Relaxed structures: R-3c LaAlO3(01-12) on I4/mmm Sr3Ti2O7(001)

1 cell of LaAlO3(01-12) on 2 of Sr3Ti2O7(001), with [2-1-10] along [1-10]; the film is strained by +3.2% and +3.0% in the plane and −1.9% along its normal. The learned potential PET-MAD placed the film on the substrate, for up to three pairs of terminations. DFT then relaxed up to 6 Å on each side of the interface, with the rest of the substrate held and the rest of the film rigid, and the same atoms of each slab alone.

The interface (10 Al, 10 La, 58 O, 12 Sr and 8 Ti atoms), relaxed in r2SCAN+rVV10:
98
Lattice="3.896 3.896 0 -3.896 3.896 0 0 0 51.84" pbc="T T F"
O -0.004 3.893 6.53
O 3.892 3.893 6.53
Sr -1.94 1.951 6.731
Sr -1.94 5.848 6.731
Ti -3.891 3.898 8.439
Ti 0.005 3.898 8.439
O -0.001 1.946 8.479
O -1.949 3.894 8.479
O 1.947 3.894 8.479
O -0.001 5.842 8.479
O -0.002 3.894 10.447
O 3.894 3.894 10.447
Sr -1.943 1.949 10.462
Sr -1.943 5.845 10.462
Ti 0 0 12.416
O 0 1.948 12.387
O -1.948 3.896 12.387
Ti 0 3.896 12.416
O 1.948 3.896 12.387
O 0 5.844 12.387
Sr -1.948 1.948 14.184
Sr 1.948 1.948 14.184
O 0 0 14.373
O 0 3.896 14.373
O -1.948 1.948 16.659
O 1.948 1.948 16.659
Sr 0 0 16.848
Sr 0 3.896 16.848
Ti -1.948 1.948 18.616
O 0 1.948 18.645
Ti 1.948 1.948 18.616
O -1.948 3.896 18.645
O 1.948 3.896 18.645
O 0 5.844 18.645
Sr 0.009 0.01 20.601
O -1.941 1.955 20.575
Sr 0.006 3.903 20.574
O -1.948 5.843 20.604
Ti 1.969 1.969 22.533
O 1.953 3.889 22.54
O -0.005 5.843 22.54
Ti -1.93 1.966 22.615
O 0.027 1.974 22.559
O -1.921 3.921 22.56
Sr 0.028 3.92 24.246
Sr 0.042 0.041 24.43
O 1.935 5.828 24.444
O 1.965 1.967 24.631
O 3.761 3.762 26.778
La 2.136 2.145 27.067
Al 0.123 0.148 28.545
O 0.166 2.13 28.484
O -1.795 4.069 28.518
O 1.953 3.961 28.797
O 0.03 5.865 28.817
Al 0.056 3.965 28.86
O 0.197 0.265 30.443
La -1.879 2.02 30.397
La 2.024 2.026 30.568
O -0.095 3.798 30.599
O 2.017 3.894 32.237
O 0.169 5.947 32.197
Al 0.068 0.099 32.354
Al 0.06 3.98 32.398
O -0.048 2.036 32.519
O -1.884 4.099 32.498
La -1.898 2.03 34.223
La 2.022 2.05 34.224
O 3.822 3.829 34.225
O 0.194 4.149 34.223
O 0.173 2.045 35.929
O -1.89 3.881 35.95
Al 0.058 0.097 36.077
Al 0.058 3.993 36.078
O 2.005 4.107 36.205
O -0.055 5.94 36.227
O 0.187 0.26 37.93
La 1.99 2.037 37.93
La -1.881 2.057 37.931
O -0.082 3.837 37.932
O 0.166 5.949 39.637
O 1.999 3.888 39.657
Al 0.05 0.104 39.785
Al 0.051 4.001 39.784
O -0.063 2.051 39.934
O -1.899 4.114 39.913
La 1.987 2.071 41.587
O 0.221 4.182 41.561
O 3.807 3.838 41.71
La -1.899 2.086 41.755
Al 0.073 4.037 43.303
O 0.1 2.134 43.355
O -1.819 4.029 43.37
O 1.903 3.914 43.645
Al 3.794 3.868 43.614
O -0.085 5.865 43.647
La 1.739 1.798 45.086
O 0.255 0.323 45.348

The strained slab of R-3c LaAlO3(01-12) alone (10 Al, 10 La and 30 O atoms), relaxed in r2SCAN+rVV10:
50
Lattice="3.896 3.896 0 -3.896 3.896 0 0 0 32" pbc="T T F"
O 3.769 3.771 6.718
La 2.268 2.276 6.992
O 0.237 2.167 8.402
O -1.744 4.124 8.42
Al 0.223 0.237 8.452
O 1.986 3.998 8.719
O 0.069 5.896 8.736
Al 0.09 3.993 8.775
La -1.844 2.048 10.323
O 0.25 0.302 10.359
O -0.067 3.83 10.517
La -1.826 5.963 10.485
O 0.209 5.981 12.117
O 2.057 3.932 12.153
Al 0.111 0.134 12.273
Al 0.094 4.011 12.316
O -0.01 2.068 12.44
O -1.846 4.131 12.419
La -1.86 2.062 14.144
La 2.06 2.081 14.144
O 3.859 3.861 14.146
O 0.232 4.181 14.144
O 0.211 2.077 15.85
O -1.852 3.912 15.871
Al 0.096 0.129 15.998
Al 0.095 4.024 15.998
O 2.042 4.138 16.126
O -0.018 5.971 16.147
O 0.225 0.292 17.851
La -1.843 2.089 17.852
La 2.028 2.069 17.851
O -0.044 3.868 17.853
O 2.037 3.92 19.578
O 0.204 5.98 19.558
Al 0.088 0.136 19.706
Al 0.088 4.032 19.705
O -1.861 4.146 19.833
O -0.025 2.083 19.855
La 2.024 2.103 21.507
O 0.259 4.213 21.482
O 3.845 3.87 21.631
La -1.861 2.118 21.676
Al 0.11 4.069 23.224
O 0.137 2.165 23.275
O -1.781 4.061 23.291
Al 3.832 3.9 23.535
O 1.94 3.946 23.565
O -0.047 5.897 23.568
La 1.777 1.829 25.006
O 0.292 0.354 25.269
